Relaxed surfaces of TlPaO3 (Pm-3m)

Miller indices refer to the conventional cell with roughly a = 4.4 Å. A slab's termination, or an adsorbate's site, needn't be the most stable one. Unless it was free, the lattice is the bulk crystal's, which may come from another functional.

A (100) slab (24 O, 8 Pa and 8 Tl atoms), relaxed in PBEsol:
40
Lattice="4.3529 0 0 0 8.7058 0 0 0 32.9116" pbc="T T F"
Tl 0 7.989 7.505
O 2.176 6.734 7.909
O 0 2.186 9.871
Pa 2.176 6.531 9.895
O 0 6.733 9.895
O 2.176 0.141 9.958
Pa 2.176 2.201 9.985
O 2.176 4.26 9.965
Tl 0 8.686 12.031
O 2.176 2.212 12.12
Tl 0 4.369 12.1
O 2.176 6.551 12.072
O 2.176 0.019 14.292
O 0 2.22 14.296
Pa 2.176 2.195 14.298
O 2.176 4.376 14.274
O 0 6.542 14.262
Pa 2.176 6.553 14.263
O 2.176 6.551 16.44
Tl 0 0.018 16.457
O 2.176 2.199 16.472
Tl 0 4.371 16.454
O 2.176 0.023 18.637
O 0 2.189 18.65
Pa 2.176 2.2 18.649
O 2.176 4.372 18.619
Pa 2.176 6.548 18.614
O 0 6.573 18.616
Tl 0 0.016 20.811
O 2.176 2.199 20.84
O 2.176 6.565 20.792
Tl 0 4.333 20.881
Pa 2.176 6.554 22.926
O 2.176 8.613 22.947
Pa 2.176 2.179 23.016
O 0 2.38 23.017
O 2.176 4.494 22.954
O 0 6.539 23.041
O 2.176 2.381 25.003
Tl 0 3.636 25.407

A (100) slab (24 O, 8 Pa and 8 Tl atoms), relaxed in PBEsol with the first 20 atoms held:
40
Lattice="6.1559 0 0 0 6.1559 0 0 0 30.7352" pbc="T T F"
Tl 0 0 12.103
O 3.078 0 12.103
O 0 3.078 12.103
Tl 3.078 3.078 12.103
Pa 3.078 0 14.279
O 1.539 1.539 14.279
O 4.617 1.539 14.279
Pa 0 3.078 14.279
O 1.539 4.617 14.279
O 4.617 4.617 14.279
Tl 0 0 16.456
O 3.078 0 16.456
O 0 3.078 16.456
Tl 3.078 3.078 16.456
Pa 3.078 0 18.632
O 1.539 1.539 18.632
O 4.617 1.539 18.632
Pa 0 3.078 18.632
O 1.539 4.617 18.632
O 4.617 4.617 18.632
Tl 2.921 2.919 7.614
Tl 0.294 0.293 7.737
O 2.678 0.312 7.885
O 0.312 2.677 7.885
O 4.858 4.858 9.814
Pa 3.074 0.002 9.889
O 4.365 1.788 9.933
Pa 0.003 3.074 9.889
O 1.788 4.365 9.933
O 1.269 1.268 10.157
Tl 0 0 20.746
Tl 3.078 3.078 20.746
O 3.078 0 20.882
O 0 3.078 20.882
Pa 3.078 0 22.961
Pa 0 3.078 22.961
O 1.533 1.531 23.09
O 4.611 1.547 23.09
O 1.545 4.609 23.09
O 4.623 4.625 23.09

A (110) slab (15 O, 5 Pa and 5 Tl atoms), relaxed in PBEsol:
25
Lattice="4.3529 0 0 0 6.1559 0 0 0 30.8898" pbc="T T F"
O 2.176 1.502 8.041
Tl 0 2.743 8.625
Pa 2.176 0.035 9.373
O 0 0.139 9.357
O 2.176 4.602 10.733
O 2.176 1.475 10.957
Tl 0 0.059 12.408
O 0 3.093 12.391
Pa 2.176 3.107 12.362
O 2.176 1.593 13.934
O 2.176 4.668 13.877
O 0 0.043 15.445
Pa 2.176 0.034 15.445
Tl 0 3.097 15.445
O 2.176 1.593 16.955
O 2.176 4.668 17.013
Tl 0 0.059 18.482
O 0 3.093 18.499
Pa 2.176 3.107 18.528
O 2.176 1.475 19.932
O 2.176 4.602 20.157
Pa 2.176 0.035 21.516
O 0 0.139 21.533
Tl 0 2.743 22.265
O 2.176 1.502 22.849

A (210) slab (36 O, 12 Pa and 12 Tl atoms), relaxed in PBEsol:
60
Lattice="8.7058 0 0 0 9.7334 0 0 0 27.1801" pbc="T T F"
Tl 8.644 5.312 7.818
O 2.268 0.764 7.946
Tl 3.801 2.828 8.142
O 4.55 8.698 8.535
O 8.579 8.724 8.551
O 1.777 3.956 8.84
Pa 6.556 8.672 8.835
Pa 2.224 8.8 8.821
O 7.008 3.904 8.907
Tl 0.103 2.09 9.541
O 6.589 6.765 9.556
O 2.167 6.924 9.574
O 4.303 4.648 10.45
Pa 6.512 4.798 10.65
O 6.512 9.713 10.605
Pa 2.18 4.887 10.679
O 2.241 9.65 10.765
O 0.031 5.05 10.861
O 2.045 2.933 11.707
Tl 0.029 7.716 11.737
O 6.657 2.896 11.754
Tl 4.342 7.763 11.775
O 6.377 5.86 12.545
O 0.014 0.876 12.646
Pa 2.182 1.005 12.639
Pa 6.546 0.966 12.604
O 2.342 5.956 12.565
O 4.363 1 12.771
O 6.541 8.738 13.52
Tl 0.003 3.887 13.553
Tl 4.356 3.9 13.627
O 2.188 8.782 13.66
O 0.01 6.787 14.409
Pa 6.535 6.782 14.541
O 4.367 6.911 14.534
O 6.695 1.831 14.615
O 2.024 1.927 14.635
Pa 2.193 6.821 14.576
Tl 8.695 0.024 15.405
Tl 4.382 0.07 15.443
O 2.304 4.891 15.426
O 6.398 4.853 15.473
O 4.383 2.736 16.319
O 6.593 7.87 16.416
Pa 6.533 2.899 16.501
Pa 2.159 2.989 16.53
O 2.16 7.808 16.575
O 8.656 3.139 16.73
O 6.52 0.863 17.606
O 2.237 1.022 17.625
Tl 4.456 5.696 17.639
O 6.13 3.83 18.34
O 2.655 3.883 18.273
Pa 2.204 8.848 18.345
Pa 6.577 8.72 18.359
O 0.197 8.822 18.645
O 4.226 8.796 18.629
Tl 8.154 4.959 19.038
O 6.621 7.023 19.234
Tl 4.291 2.474 19.362

A (310) slab (48 O, 16 Pa and 16 Tl atoms), relaxed in PBEsol:
80
Lattice="8.7058 0 0 0 13.7651 0 0 0 26.5121" pbc="T T F"
O 2.176 0.321 7.845
O 2.176 7.108 8.168
Tl 0.336 5.404 8.338
Tl 4.017 5.404 8.338
O 4.538 12.303 8.263
O 8.521 12.303 8.263
Pa 2.176 12.304 8.458
Pa 6.529 12.218 8.559
O 2.176 10.346 8.905
O 6.529 10.199 9.045
O 2.176 3.868 9.181
Tl 0.21 1.842 9.379
Tl 4.142 1.842 9.379
O 6.529 3.149 9.372
Pa 2.176 8.231 9.818
O 4.429 8.181 9.85
Pa 6.529 8.204 9.935
O 8.63 8.181 9.85
O 6.529 6.159 10.219
O 6.529 13.11 10.412
O 2.176 12.837 10.538
O 2.176 6.317 10.885
Pa 6.529 4.085 11.116
O 0.028 4.104 11.17
O 4.325 4.104 11.17
Pa 2.176 4.163 11.276
Tl 0.045 10.95 11.312
Tl 4.307 10.95 11.312
O 2.176 1.959 11.633
O 2.176 9.164 11.768
O 6.529 8.888 11.959
O 6.529 2.046 12.136
Pa 2.176 0.001 12.494
Tl 0.062 6.857 12.613
Tl 4.291 6.857 12.613
O 4.354 13.697 12.591
O 8.704 13.697 12.591
Pa 6.529 13.762 12.553
O 6.529 4.964 13.097
O 6.529 11.686 13.176
O 2.176 11.715 13.336
O 2.176 4.671 13.415
Tl 4.415 2.778 13.899
Tl 8.644 2.778 13.899
O 0.001 9.703 13.921
O 4.351 9.703 13.921
Pa 2.176 9.638 13.959
Pa 6.529 9.635 14.018
O 2.176 7.59 14.376
O 2.176 0.748 14.553
O 6.529 0.471 14.745
O 6.529 7.677 14.879
Pa 6.529 5.473 15.236
Tl 4.398 12.451 15.2
Tl 8.66 12.451 15.2
O 4.381 5.532 15.342
O 8.678 5.532 15.342
Pa 2.176 5.55 15.396
O 6.529 3.319 15.627
O 6.529 10.563 15.974
O 2.176 10.29 16.1
O 2.176 3.476 16.293
Pa 2.176 1.432 16.577
Pa 6.529 1.405 16.694
O 0.076 1.454 16.662
O 4.277 1.454 16.662
O 2.176 6.486 17.141
Tl 4.563 7.794 17.134
Tl 8.495 7.794 17.134
O 6.529 5.768 17.332
O 2.176 13.202 17.467
O 6.529 13.054 17.607
Pa 2.176 11.183 17.953
Pa 6.529 11.096 18.054
Tl 4.689 4.232 18.174
Tl 8.37 4.232 18.174
O 0.185 11.098 18.25
O 4.168 11.098 18.25
O 6.529 2.528 18.344
O 6.529 9.314 18.667
